Relaxed structures from a DFT study of interstitial O in a stack of amorphous HfO2 and amorphous SiO2 between TiN(001) electrodes with 1.7 more O per nm²

They can include metastable forms and reference structures, such as a clean host or a free molecule. Learned potentials proposed many of the starting structures, and made any amorphous part.

A periodic cell (Hf35N65O123Si24Ti65), relaxed in r2SCAN:
312
Lattice="10.79 0 0 0 10.79 0 -0.2897 2.055 31.5144" pbc="T T T"
N 6.375 0.281 0.048
N 10.565 1.154 0.001
N 3.928 1.919 0.044
N 5.56 4.393 0.038
N 4.648 8.505 0.039
N 8.829 9.433 0.046
N 2.225 10.194 0.015
N 8.05 2.744 0.11
N 9.734 5.303 0.056
N 7.183 6.875 0.095
Ti 4.284 10.591 0.068
Ti 5.957 2.306 0.177
Ti 3.518 3.978 0.18
N 3.212 5.972 0.17
Ti 5.146 6.485 0.175
N 0.386 7.836 0.167
N 8.467 0.692 2.107
Ti 10.557 1.123 2.08
N 1.809 1.509 2.078
Ti 3.841 1.862 2.135
N 5.973 2.326 2.134
Ti 8.115 2.754 2.119
N 10.133 3.187 2.074
Ti 1.377 3.582 2.113
N 3.484 3.986 2.142
N 7.643 4.825 2.108
Ti 9.701 5.256 2.094
N 0.983 5.673 2.07
Ti 3.001 6.106 2.144
N 5.145 6.488 2.142
Ti 7.258 6.924 2.137
N 9.269 7.333 2.123
Ti 0.537 7.752 2.108
N 2.615 8.149 2.076
Ti 4.694 8.572 2.133
N 6.793 8.98 2.095
Ti 8.867 9.421 2.133
N 0.138 9.84 2.098
Ti 2.196 10.222 2.08
N 4.296 10.623 2.111
Ti 6.401 0.25 2.151
Ti 5.602 4.41 2.181
N 10.533 1.105 4.232
Ti 5.967 2.33 4.221
N 8.047 2.755 4.248
N 1.392 3.587 4.225
Ti 3.461 3.984 4.225
N 9.704 5.251 4.221
N 3.059 6.079 4.243
Ti 5.136 6.494 4.245
N 7.216 6.904 4.245
N 0.563 7.748 4.23
N 4.718 8.567 4.241
Ti 6.806 8.986 4.227
N 8.869 9.404 4.228
N 2.223 10.232 4.249
Ti 4.293 10.644 4.221
N 6.386 11.05 4.247
Ti 8.46 0.689 4.289
Ti 1.814 1.508 4.292
N 3.88 1.922 4.257
Ti 10.119 3.171 4.263
N 5.558 4.413 4.252
Ti 7.642 4.828 4.269
Ti 0.978 5.676 4.275
Ti 9.286 7.324 4.281
Ti 2.628 8.16 4.283
Ti 0.154 9.831 4.261
N 5.961 2.332 6.346
Ti 1.365 3.592 6.344
N 3.46 4.006 6.332
Ti 5.553 4.416 6.316
Ti 9.691 5.245 6.317
N 5.141 6.493 6.336
Ti 0.566 7.752 6.332
Ti 4.743 8.57 6.331
Ti 8.88 9.395 6.327
Ti 6.387 11.034 6.343
N 8.454 0.681 6.377
Ti 10.528 1.092 6.364
N 1.804 1.516 6.381
Ti 3.882 1.937 6.421
Ti 8.026 2.761 6.392
N 10.101 3.169 6.391
N 7.623 4.826 6.368
N 0.98 5.673 6.369
Ti 3.082 6.077 6.384
Ti 7.201 6.9 6.391
N 9.289 7.319 6.386
N 2.654 8.158 6.359
N 6.81 8.981 6.395
N 0.157 9.818 6.386
Ti 2.228 10.227 6.405
N 4.305 10.639 6.368
Ti 8.431 0.64 8.441
Ti 1.754 1.562 8.438
Ti 5.934 2.349 8.428
Ti 10.109 3.22 8.45
Ti 3.449 4.015 8.379
N 5.525 4.418 8.367
N 9.697 5.234 8.41
Ti 0.919 5.692 8.43
Ti 5.171 6.498 8.398
N 0.578 7.747 8.445
Ti 2.665 8.167 8.415
N 4.771 8.581 8.402
N 8.893 9.387 8.41
Ti 4.372 10.584 8.391
N 10.531 1.101 8.547
N 3.858 1.919 8.54
N 1.353 3.619 8.451
Ti 7.618 4.781 8.451
N 3.071 6.082 8.534
N 7.228 6.897 8.547
Ti 9.337 7.315 8.466
Ti 6.836 9.037 8.548
Ti 0.125 9.751 8.463
N 6.374 11.043 8.469
N 8.022 2.74 8.607
N 2.268 10.227 8.701
O 2.908 8.074 10.439
O 5.839 2.477 10.475
O 7.583 4.763 10.498
O 5.194 6.448 10.527
O 9.236 7.109 10.536
O 0.202 9.897 10.479
O 8.52 11.471 10.489
O 1.671 1.909 10.599
O 3.134 4.022 10.564
O 1.016 5.807 10.565
O 7.147 8.901 10.601
Hf 3.86 2.095 10.689
O 10.091 3.041 10.681
Hf 3.264 6.113 10.688
Hf 7.184 6.785 10.731
Hf 7.778 2.761 10.922
Hf 2.16 9.792 11.047
Hf 10.596 0.999 11.096
O 3.966 10.836 11.216
Hf 1.034 3.938 11.389
Hf 10.488 7.06 12.028
Hf 7.909 10.138 12.033
O 1.388 8.178 12.389
O 6.819 1.135 12.475
O 1.316 11.092 12.503
O 10.492 5.039 12.623
O 2.629 5.505 12.623
O 9.436 1.094 12.725
O 3.877 2.151 12.742
O 9.376 8.808 12.739
O 7.973 3.473 12.844
O 7.155 6.662 12.84
O 6.109 9.508 12.935
O 5.093 4.479 13.153
Hf 4.926 11.189 13.199
O 1.401 3.143 13.439
Hf 6.848 4.839 13.813
Hf 2.313 7.169 13.848
O 4.166 7.707 13.84
Hf 3.389 3.913 13.968
Hf 8.05 1.754 14.094
O 10.502 6.978 14.181
Hf 6.127 7.913 14.18
Hf 1.832 1.058 14.307
O 3.349 10.378 14.273
O 8.219 10.405 14.402
Hf 10.644 4.738 14.615
Hf 9.816 8.985 14.752
O 5.951 11.638 14.941
O 9.674 2.945 15.05
O 1.798 5.484 15.037
O 0.203 10.727 15.004
O 3.513 2.096 15.091
O 6.771 3.241 15.175
O 6.066 6.166 15.225
O 1.737 8.386 15.39
O 8.555 5.2 15.476
O 8.003 8.121 15.468
O 4.209 4.263 15.819
O 5.524 9.092 15.781
Hf 3.535 9.218 16.103
O 8.192 1.462 16.233
O 1.266 2.025 16.22
Hf 5.109 2.298 16.268
Hf 7.131 10.327 16.266
O 3.482 7.049 16.516
Hf 10.249 1.124 16.559
O -0.051 5.328 16.744
O 10.32 7.909 16.693
Hf 8.216 3.516 16.761
Hf 1.403 6.819 16.815
Hf 5.008 5.738 16.867
Hf 8.629 6.726 16.902
O 9.178 10.112 16.944
O 3.13 10.887 16.957
O 6.228 3.911 17.518
O 6.089 11.61 17.533
O 9.872 2.787 17.73
O 6.725 6.786 17.701
Hf 2.237 1.591 17.984
O 4.094 2.561 18.11
O 0.504 11.076 18.119
O 1.476 8.468 18.188
O 6.984 9.358 18.159
O 8.667 4.98 18.26
Hf 10.308 9.227 18.402
O 4.135 8.999 18.523
Hf 0.062 4.31 18.594
O 1.606 5.795 18.623
O 4.471 6.234 18.762
O 9.138 7.471 18.981
O 1.49 3.122 19.071
Hf 5.739 7.953 19.064
O 7.533 2.134 19.205
Hf 5.815 3.086 19.319
Hf 7.03 11.004 19.344
Hf 2.525 9.186 19.72
O 9.003 10.336 19.923
O 2.721 11.33 19.87
Hf 2.943 5.739 20.109
Hf 8.409 5.941 20.122
O 5.32 12.018 20.145
O 0.454 9.31 20.384
O 10.152 4.791 20.544
O 7.033 4.335 20.558
O 4.576 4.495 20.625
O 6.305 6.69 20.626
O 6.295 9.395 20.616
O 3.069 7.592 20.7
Si 3.913 11.712 20.896
Si 10.013 10.039 21.186
Si 5.877 5.248 21.282
O 1.719 5.132 21.565
O 4.126 10.261 21.633
O 3.729 2.149 21.928
O 10.567 11.334 21.938
Si 0.289 4.542 21.952
O 8.41 6.244 22.041
Si 5.673 9.823 22.043
O 0.376 2.973 22.294
O 9.299 9.072 22.275
O 6.516 11.134 22.517
O 5.745 5.207 22.872
Si 0.436 1.547 23.012
O 5.633 8.736 23.221
O 10.364 5.189 23.252
O 1.968 11.898 23.34
Si 3.357 1.901 23.517
O 6.558 2.803 23.492
Si 8.924 5.894 23.52
O 0.649 8.473 23.617
Si 9.822 8.653 23.768
Si 6.22 12.051 23.846
O 3.191 9.209 24.037
Si 6.404 4.318 24.078
O 4.617 11.868 24.132
O 7.871 4.956 24.335
O 9.126 7.299 24.287
O 3.181 3.206 24.445
O 10.486 12.212 24.44
Si 4.617 8.567 24.473
Si 1.761 8.893 24.725
O 4.334 7.009 24.793
O 9.539 9.816 24.845
O 7.093 11.501 25.046
O 5.405 4.263 25.354
O 1.242 10.224 25.46
Si -0.224 10.923 25.451
Si 3.852 3.924 25.759
O 1.966 7.667 25.766
O 5.155 9.199 25.862
O 2.977 5.242 26.074
Si 3.3 6.797 26.053
Si 7.17 11.602 26.671
O 10.245 11.359 26.937
O 7.886 2.228 26.962
O 3.753 3.113 27.138
O 7.872 10.225 27.15
O 5.641 11.757 27.192
O 4.025 7.376 27.389
Si 4.93 8.733 27.431
O 8.237 4.829 27.586
O 8.688 7.522 27.617
O 1.699 12.424 27.653
O 10.196 3.017 27.831
Si 8.597 3.284 27.977
Si 0.117 12.361 28.032
Si 7.914 8.901 28.112
O 6.33 8.476 28.153
O 4.183 9.91 28.271
Si 2.832 2.544 28.36
Si 8.557 6.142 28.524
Si 5.011 11.287 28.609
O 3.936 12.402 29.206
O 2.092 3.523 29.389
O 9.823 5.661 29.435
O 8.097 2.938 29.471
O 8.652 9.314 29.483
O -0.122 11.813 29.509
O 7.358 6.506 29.558
O 6.241 11.068 29.589
O 1.526 8.944 30.023
Ti 1.62 3.582 31.244
Ti 8.136 2.787 31.29
Ti 9.932 5.306 31.262
Ti 0.778 7.85 31.338
Ti 8.932 9.376 31.289
Ti -0.184 11.88 31.344
Ti 7.28 6.824 31.366
Ti 2.273 10.075 31.356
Ti 6.508 11.083 31.446
N 1.156 5.663 31.485

A periodic cell (Hf35N65O123Si24Ti65), relaxed in r2SCAN:
312
Lattice="10.79 0 0 0 10.79 0 -0.2897 2.055 31.5144" pbc="T T T"
N 10.564 1.131 0
N 5.532 4.421 0.027
N 3.087 6.087 0.039
N 0.565 7.757 0.035
N 8.863 9.42 0.043
N 2.239 10.229 0.041
N 6.381 0.294 0.056
N 3.926 1.941 0.053
N 8.046 2.738 0.112
N 9.688 5.28 0.059
N 7.178 6.88 0.076
N 4.688 8.548 0.064
Ti 4.303 10.633 0.086
Ti 5.961 2.333 0.174
Ti 3.488 4.019 0.151
Ti 5.137 6.495 0.155
Ti 2.648 8.141 0.151
N 8.477 0.69 2.107
Ti 10.553 1.111 2.093
N 1.808 1.523 2.098
Ti 3.846 1.903 2.139
N 5.974 2.343 2.134
Ti 8.104 2.756 2.121
N 10.127 3.182 2.077
Ti 1.372 3.596 2.104
N 3.472 4.004 2.123
N 7.639 4.831 2.109
Ti 9.721 5.252 2.079
Ti 2.975 6.068 2.135
N 5.132 6.496 2.121
Ti 7.268 6.923 2.131
N 9.286 7.329 2.083
Ti 0.529 7.721 2.11
N 2.63 8.162 2.121
N 6.811 8.984 2.098
Ti 8.883 9.418 2.112
N 0.155 9.821 2.085
Ti 2.197 10.262 2.119
N 4.305 10.646 2.124
Ti 6.415 0.265 2.153
Ti 5.583 4.425 2.169
N 0.975 5.663 2.17
Ti 4.74 8.589 2.16
N 10.536 1.106 4.237
Ti 5.971 2.341 4.221
N 1.394 3.59 4.232
Ti 3.459 4.01 4.208
N 5.558 4.42 4.248
N 9.701 5.252 4.225
Ti 5.143 6.497 4.234
N 7.22 6.909 4.245
N 0.569 7.746 4.228
Ti 2.637 8.152 4.213
Ti 6.816 8.988 4.228
N 8.878 9.403 4.222
Ti 4.297 10.653 4.245
N 6.393 11.056 4.249
Ti 8.468 0.692 4.292
Ti 1.815 1.515 4.304
N 3.883 1.932 4.261
N 8.048 2.758 4.25
Ti 10.116 3.175 4.265
Ti 7.64 4.832 4.272
Ti 0.976 5.672 4.302
N 3.055 6.084 4.251
Ti 9.294 7.322 4.259
N 4.732 8.573 4.251
Ti 0.162 9.831 4.265
N 2.228 10.241 4.261
N 5.963 2.339 6.349
N 3.462 4.013 6.335
Ti 5.552 4.423 6.317
Ti 9.692 5.253 6.326
N 5.144 6.497 6.333
Ti 0.569 7.755 6.332
Ti 4.748 8.57 6.33
Ti 8.887 9.397 6.331
Ti 6.392 11.038 6.344
N 8.46 0.684 6.38
Ti 10.533 1.096 6.362
N 1.807 1.52 6.387
Ti 3.884 1.95 6.419
Ti 8.027 2.766 6.396
N 10.102 3.173 6.398
Ti 1.368 3.596 6.354
N 7.623 4.832 6.367
N 0.982 5.677 6.383
Ti 3.082 6.089 6.401
Ti 7.208 6.907 6.395
N 9.294 7.324 6.383
N 2.657 8.163 6.351
N 6.814 8.985 6.393
N 0.161 9.821 6.384
Ti 2.232 10.227 6.416
N 4.311 10.645 6.373
Ti 8.434 0.649 8.444
Ti 1.755 1.571 8.44
Ti 5.937 2.353 8.431
Ti 3.456 4.028 8.39
N 5.526 4.422 8.369
N 9.698 5.239 8.417
Ti 0.92 5.698 8.433
Ti 5.172 6.508 8.401
N 0.582 7.754 8.441
Ti 2.673 8.168 8.434
N 4.772 8.584 8.403
N 8.896 9.391 8.413
Ti 4.371 10.58 8.387
N 10.533 1.107 8.547
N 3.862 1.923 8.541
Ti 10.108 3.22 8.457
N 1.357 3.625 8.459
Ti 7.625 4.787 8.451
N 3.075 6.089 8.537
N 7.234 6.904 8.548
Ti 9.333 7.321 8.476
Ti 6.847 9.04 8.549
Ti 0.136 9.754 8.462
N 6.378 11.047 8.468
N 8.023 2.745 8.609
N 2.272 10.232 8.707
O 8.523 0.687 10.491
O 5.841 2.48 10.476
O 7.584 4.768 10.501
O 5.198 6.457 10.531
O 9.241 7.116 10.538
O 2.911 8.079 10.451
O 0.202 9.904 10.482
O 1.674 1.913 10.602
O 3.14 4.025 10.57
O 1.019 5.812 10.571
O 7.149 8.906 10.605
Hf 3.861 2.096 10.692
O 10.093 3.047 10.684
Hf 3.268 6.115 10.691
Hf 7.187 6.79 10.735
Hf 7.78 2.766 10.928
Hf 10.598 1.004 11.101
Hf 2.16 9.798 11.052
O 3.967 10.84 11.222
Hf 1.036 3.945 11.395
Hf 10.49 7.066 12.035
Hf 7.911 10.142 12.037
O 1.387 8.185 12.396
O 6.821 1.14 12.479
O 1.317 11.098 12.508
O 10.494 5.043 12.627
O 2.632 5.508 12.626
O 9.437 1.098 12.728
O 3.883 2.156 12.743
O 9.377 8.812 12.742
O 7.977 3.477 12.848
O 7.162 6.666 12.843
O 6.112 9.513 12.939
O 5.098 4.484 13.153
Hf 4.928 11.192 13.204
O 1.405 3.148 13.443
Hf 6.852 4.843 13.817
O 4.173 7.705 13.837
Hf 2.319 7.173 13.85
Hf 3.394 3.916 13.969
Hf 8.051 1.757 14.099
O 10.499 6.982 14.186
Hf 6.13 7.917 14.183
Hf 1.834 1.061 14.313
O 3.351 10.381 14.277
O 8.221 10.409 14.405
Hf 10.646 4.74 14.62
Hf 9.818 8.989 14.757
O 5.954 11.641 14.944
O 1.8 5.49 15.039
O 0.207 10.73 15.008
O 3.517 2.099 15.091
O 9.677 2.947 15.053
O 6.773 3.244 15.178
O 6.07 6.169 15.229
O 1.742 8.39 15.393
O 8.557 5.203 15.481
O 8.004 8.126 15.473
O 4.211 4.266 15.821
O 5.524 9.096 15.783
Hf 3.537 9.222 16.114
O 8.194 1.465 16.238
O 1.269 2.029 16.224
Hf 5.111 2.3 16.273
Hf 7.133 10.33 16.271
O 3.486 7.051 16.517
Hf 10.251 1.127 16.562
O -0.047 5.331 16.747
O 10.323 7.911 16.695
Hf 8.217 3.519 16.766
Hf 1.407 6.822 16.817
Hf 5.01 5.74 16.87
Hf 8.63 6.73 16.905
O 9.181 10.115 16.946
O 3.136 10.898 16.958
O 6.23 3.912 17.522
O 6.091 11.612 17.536
O 9.875 2.791 17.734
O 6.727 6.789 17.705
Hf 2.238 1.594 17.989
O 4.095 2.565 18.113
O 0.506 11.08 18.122
O 1.48 8.474 18.188
O 6.985 9.36 18.162
O 8.67 4.983 18.262
Hf 10.311 9.229 18.404
O 4.134 9.002 18.522
Hf 0.065 4.315 18.597
O 1.608 5.8 18.626
O 4.472 6.236 18.764
O 9.14 7.474 18.982
O 1.494 3.128 19.075
Hf 5.739 7.955 19.067
O 7.535 2.135 19.208
Hf 5.817 3.087 19.323
Hf 7.031 11.005 19.349
Hf 2.526 9.188 19.726
O 9.004 10.338 19.923
O 2.722 11.332 19.873
Hf 2.946 5.74 20.112
Hf 8.41 5.945 20.124
O 5.321 12.02 20.146
O 0.455 9.31 20.385
O 10.154 4.797 20.546
O 7.036 4.337 20.559
O 4.579 4.496 20.627
O 6.307 6.692 20.629
O 6.294 9.395 20.62
O 3.074 7.593 20.702
Si 3.914 11.713 20.9
Si 10.014 10.039 21.187
Si 5.88 5.25 21.284
O 1.722 5.132 21.567
O 4.125 10.262 21.634
O 3.733 2.152 21.931
O 10.568 11.334 21.938
Si 0.291 4.545 21.954
O 8.412 6.243 22.043
Si 5.672 9.822 22.049
O 0.373 2.975 22.291
O 9.295 9.072 22.272
O 6.515 11.136 22.516
O 5.748 5.206 22.874
Si 0.436 1.549 23.01
O 5.631 8.739 23.229
O 10.368 5.194 23.253
O 1.969 11.902 23.338
Si 3.359 1.903 23.52
O 6.559 2.802 23.498
Si 8.926 5.895 23.523
O 0.645 8.476 23.611
Si 9.819 8.655 23.766
Si 6.22 12.049 23.848
O 3.187 9.208 24.032
Si 6.408 4.318 24.08
O 4.616 11.865 24.133
O 7.876 4.954 24.336
O 9.123 7.301 24.288
O 3.186 3.206 24.45
O 10.485 12.215 24.437
Si 4.61 8.567 24.479
Si 1.758 8.892 24.722
O 4.328 7.009 24.801
O 9.536 9.82 24.839
O 7.091 11.491 25.045
O 5.408 4.27 25.355
Si -0.225 10.924 25.445
O 1.24 10.227 25.453
Si 3.857 3.931 25.76
O 1.959 7.667 25.76
O 5.139 9.204 25.87
O 2.972 5.24 26.074
Si 3.288 6.797 26.061
Si 7.167 11.583 26.671
O 10.246 11.364 26.931
O 7.876 2.212 26.966
O 3.772 3.122 27.144
O 7.875 10.208 27.145
O 5.634 11.734 27.189
O 4.019 7.372 27.394
Si 4.922 8.729 27.438
O 8.205 4.814 27.583
O 8.677 7.499 27.631
O 1.703 12.449 27.623
O 10.185 3.021 27.822
Si 8.585 3.275 27.976
Si 0.123 12.374 28.01
Si 7.915 8.887 28.114
O 6.325 8.477 28.154
O 4.174 9.899 28.294
Si 2.839 2.549 28.352
Si 8.539 6.119 28.532
Si 5.005 11.281 28.61
O 3.93 12.399 29.203
O 2.096 3.52 29.388
O 0.864 7.873 29.386
O 8.096 2.915 29.473
O 9.754 5.567 29.471
O 8.638 9.317 29.487
O -0.083 11.821 29.491
O 7.332 6.498 29.558
O 6.239 11.075 29.589
Ti 0.736 7.763 30.999
Ti 1.616 3.586 31.231
Ti 8.149 2.764 31.287
Ti 9.879 5.253 31.289
Ti 8.947 9.361 31.288
Ti -0.125 11.864 31.32
Ti 7.284 6.85 31.353
Ti 6.492 11.065 31.445
N 1.142 5.624 31.507

A periodic cell (Hf35N65O123Si24Ti65), relaxed in r2SCAN:
312
Lattice="10.79 0 0 0 10.79 0 -0.2897 2.055 31.5144" pbc="T T T"
N 6.383 0.273 0.035
N 1.416 3.578 0.004
N 0.556 7.705 0.009
N 8.855 9.398 0.027
N 2.241 10.211 0.031
N 3.928 1.922 0.058
N 8.046 2.717 0.095
N 5.538 4.372 0.055
N 9.697 5.267 0.076
N 3.026 6.055 0.056
N 7.177 6.859 0.061
Ti 2.65 8.126 0.147
N 4.669 8.533 0.057
Ti 4.306 10.63 0.054
Ti 5.954 2.306 0.17
Ti 3.475 3.986 0.156
Ti 0.971 5.679 0.15
Ti 6.409 0.231 2.141
N 8.464 0.666 2.1
Ti 10.536 1.076 2.074
N 1.806 1.498 2.087
Ti 3.856 1.894 2.137
N 5.97 2.324 2.124
Ti 8.104 2.72 2.114
N 10.117 3.161 2.088
Ti 1.362 3.517 2.139
N 3.471 3.984 2.128
N 7.622 4.809 2.101
Ti 9.64 5.24 2.128
N 0.975 5.653 2.107
Ti 3.096 6.065 2.143
N 5.136 6.476 2.139
Ti 7.197 6.905 2.087
N 9.268 7.315 2.099
Ti 0.52 7.76 2.138
N 2.629 8.146 2.116
Ti 4.738 8.515 2.137
N 6.8 8.961 2.077
Ti 8.866 9.389 2.092
N 0.146 9.807 2.069
Ti 2.204 10.263 2.111
N 4.308 10.618 2.107
Ti 5.582 4.453 2.163
N 10.53 1.087 4.233
Ti 5.966 2.307 4.221
N 8.042 2.738 4.244
N 1.387 3.569 4.236
Ti 3.462 3.986 4.213
N 5.553 4.404 4.239
N 9.691 5.234 4.229
Ti 0.97 5.661 4.219
N 7.21 6.892 4.236
N 0.561 7.734 4.229
Ti 2.638 8.141 4.216
N 4.729 8.551 4.239
Ti 6.809 8.977 4.215
N 8.87 9.386 4.215
Ti 0.149 9.803 4.245
Ti 4.305 10.632 4.245
N 6.388 11.035 4.24
Ti 8.453 0.671 4.294
Ti 1.819 1.493 4.29
N 3.88 1.909 4.258
Ti 10.106 3.152 4.271
Ti 7.634 4.813 4.262
N 3.059 6.066 4.25
Ti 5.135 6.486 4.293
Ti 9.28 7.309 4.273
N 2.222 10.222 4.254
N 5.958 2.319 6.346
Ti 1.363 3.576 6.339
N 3.459 3.994 6.331
Ti 5.552 4.409 6.314
Ti 9.688 5.235 6.321
Ti 0.568 7.74 6.321
N 2.653 8.145 6.347
Ti 4.746 8.548 6.327
Ti 8.882 9.378 6.333
Ti 6.389 11.017 6.337
N 8.456 0.666 6.375
Ti 10.534 1.075 6.367
N 1.804 1.5 6.381
Ti 3.875 1.931 6.416
Ti 8.027 2.747 6.386
N 10.1 3.155 6.389
N 7.62 4.814 6.371
N 0.977 5.659 6.357
Ti 3.07 6.066 6.391
N 5.141 6.479 6.355
Ti 7.206 6.891 6.386
N 9.289 7.306 6.378
N 6.811 8.967 6.394
N 0.156 9.803 6.378
Ti 2.225 10.211 6.404
N 4.307 10.626 6.367
Ti 8.429 0.628 8.439
Ti 1.755 1.547 8.44
Ti 5.936 2.341 8.425
Ti 10.107 3.209 8.447
N 1.356 3.609 8.446
Ti 3.445 4.008 8.384
N 5.524 4.402 8.369
N 9.697 5.222 8.415
Ti 0.922 5.678 8.445
Ti 5.168 6.494 8.392
N 0.58 7.733 8.431
Ti 2.653 8.147 8.429
N 4.768 8.568 8.405
N 8.893 9.375 8.412
Ti 4.369 10.56 8.378
N 10.531 1.085 8.547
N 3.86 1.905 8.536
Ti 7.622 4.763 8.458
N 3.07 6.07 8.535
N 7.228 6.886 8.547
Ti 9.339 7.298 8.465
Ti 0.133 9.745 8.465
N 6.375 11.027 8.464
N 8.021 2.729 8.604
Ti 6.843 9.031 8.562
N 2.266 10.214 8.693
O 2.898 8.059 10.444
O 5.843 2.459 10.465
O 7.58 4.751 10.495
O 5.196 6.441 10.523
O 9.238 7.098 10.54
O 0.205 9.884 10.481
O 8.519 11.463 10.487
O 1.674 1.891 10.593
O 3.135 4.008 10.568
O 1.021 5.794 10.564
O 7.147 8.891 10.601
Hf 3.86 2.076 10.688
O 10.093 3.032 10.684
Hf 3.268 6.098 10.701
Hf 7.187 6.774 10.742
Hf 7.777 2.743 10.941
Hf 10.597 0.99 11.098
Hf 2.156 9.777 11.069
O 3.957 10.824 11.224
Hf 1.033 3.928 11.404
Hf 10.483 7.062 12.044
Hf 7.907 10.139 12.04
O 1.389 8.169 12.408
O 6.823 1.141 12.477
O 1.309 11.082 12.51
O 10.501 5.039 12.633
O 2.626 5.499 12.629
O 9.43 1.1 12.721
O 3.915 2.154 12.73
O 9.376 8.815 12.741
O 7.971 3.478 12.848
O 7.163 6.662 12.844
O 6.113 9.513 12.936
O 5.096 4.488 13.143
Hf 4.923 11.188 13.216
O 1.427 3.115 13.415
Hf 6.843 4.84 13.824
O 4.182 7.687 13.799
Hf 2.331 7.166 13.866
Hf 3.396 3.903 13.956
Hf 8.049 1.76 14.104
O 10.456 6.98 14.191
Hf 6.127 7.918 14.185
Hf 1.826 1.055 14.317
O 3.345 10.374 14.278
O 8.217 10.411 14.405
Hf 10.609 4.77 14.637
Hf 9.805 8.994 14.765
O 5.954 11.641 14.944
O 1.77 5.494 15.042
O 0.194 10.736 15.012
O 3.517 2.091 15.073
O 9.669 2.956 15.051
O 6.765 3.242 15.181
O 6.063 6.171 15.228
O 1.736 8.396 15.39
O 8.544 5.205 15.491
O 7.992 8.134 15.482
O 4.202 4.265 15.81
O 5.508 9.1 15.778
Hf 3.527 9.232 16.141
O 8.191 1.467 16.238
O 1.267 2.032 16.224
Hf 5.097 2.296 16.276
Hf 7.125 10.332 16.276
O 3.474 7.046 16.493
Hf 10.247 1.136 16.568
O 10.316 7.924 16.695
Hf 8.201 3.517 16.781
O -0.069 5.354 16.76
Hf 1.396 6.833 16.824
Hf 5.002 5.739 16.869
Hf 8.621 6.736 16.921
O 9.172 10.123 16.952
O 3.14 10.927 16.95
O 6.215 3.919 17.521
O 6.084 11.615 17.533
O 9.872 2.803 17.734
O 6.713 6.801 17.705
Hf 2.229 1.606 18.002
O 4.085 2.576 18.112
O 0.502 11.088 18.125
O 1.48 8.488 18.187
O 6.97 9.367 18.17
O 8.654 4.988 18.268
Hf 10.306 9.237 18.409
O 4.118 9.011 18.5
Hf 0.053 4.328 18.607
O 1.599 5.811 18.628
O 4.457 6.248 18.752
O 9.136 7.477 18.979
O 1.486 3.143 19.077
Hf 5.721 7.965 19.074
O 7.53 2.142 19.191
Hf 5.811 3.092 19.326
Hf 7.028 11.007 19.361
Hf 2.522 9.201 19.736
O 9.003 10.344 19.919
O 2.724 11.341 19.877
Hf 2.941 5.752 20.114
Hf 8.399 5.955 20.137
O 5.317 12.024 20.131
O 0.451 9.316 20.385
O 7.031 4.339 20.565
O 4.571 4.506 20.616
O 10.142 4.803 20.55
O 6.301 6.691 20.62
O 6.288 9.396 20.635
O 3.095 7.607 20.692
Si 3.921 11.715 20.906
Si 10.014 10.058 21.189
Si 5.871 5.254 21.284
O 1.705 5.173 21.563
O 4.134 10.265 21.633
O 3.755 2.161 21.93
O 10.574 11.368 21.907
Si 0.287 4.56 21.959
O 8.417 6.28 22.046
Si 5.682 9.834 22.08
O 0.409 2.992 22.28
O 9.289 9.112 22.285
O 6.525 11.176 22.487
O 5.738 5.218 22.868
Si 0.459 1.562 22.991
O 10.351 5.189 23.256
O 5.672 8.81 23.303
O 1.988 11.892 23.304
Si 3.375 1.894 23.519
O 6.577 2.832 23.502
Si 8.928 5.928 23.529
O 0.671 8.557 23.569
Si 9.848 8.694 23.769
Si 6.244 12.073 23.837
O 3.23 9.247 24.024
Si 6.403 4.346 24.084
O 4.644 11.876 24.128
O 7.861 5.007 24.341
O 9.171 7.329 24.287
O 10.511 12.235 24.417
O 3.178 3.186 24.454
Si 4.645 8.617 24.575
Si 1.799 8.936 24.689
O 4.327 7.031 24.757
O 9.57 9.844 24.862
O 7.128 11.514 25.025
O 5.394 4.29 25.347
O 1.28 10.261 25.445
Si -0.18 10.957 25.44
Si 3.836 3.965 25.74
O 1.939 7.685 25.704
O 2.924 5.264 25.976
Si 3.283 6.821 26.004
O 5.066 9.167 25.999
Si 7.253 11.68 26.643
O 8.02 2.301 26.859
O 10.321 11.42 26.924
O 3.76 3.211 27.155
O 7.982 10.339 27.173
O 5.766 11.959 27.213
O 3.935 7.33 27.38
O 8.297 4.872 27.579
O 8.813 7.561 27.626
Si 4.847 8.674 27.728
O 1.761 12.466 27.684
O 10.264 3.066 27.88
Si 8.658 3.324 27.945
O 6.451 8.488 27.931
Si 7.972 8.944 28.035
Si 0.177 12.402 28.034
O 4.125 10.145 28.076
Si 2.87 2.62 28.379
Si 8.607 6.187 28.514
Si 5.03 11.389 28.534
O 4.007 12.525 29.227
O 8.108 2.926 29.422
O 2.091 3.569 29.415
O 9.84 5.663 29.46
O 7.394 6.537 29.545
O 4.665 8.316 29.495
O 8.682 9.323 29.458
O -0.072 11.806 29.496
O 6.21 11.051 29.567
Ti 8.139 2.756 31.234
Ti 4.799 8.478 31.18
Ti 8.956 9.351 31.235
Ti 1.61 3.57 31.255
Ti 9.898 5.26 31.264
Ti 7.296 6.832 31.346
Ti -0.132 11.837 31.327
Ti 6.473 11.034 31.399
N 10.265 3.175 31.504
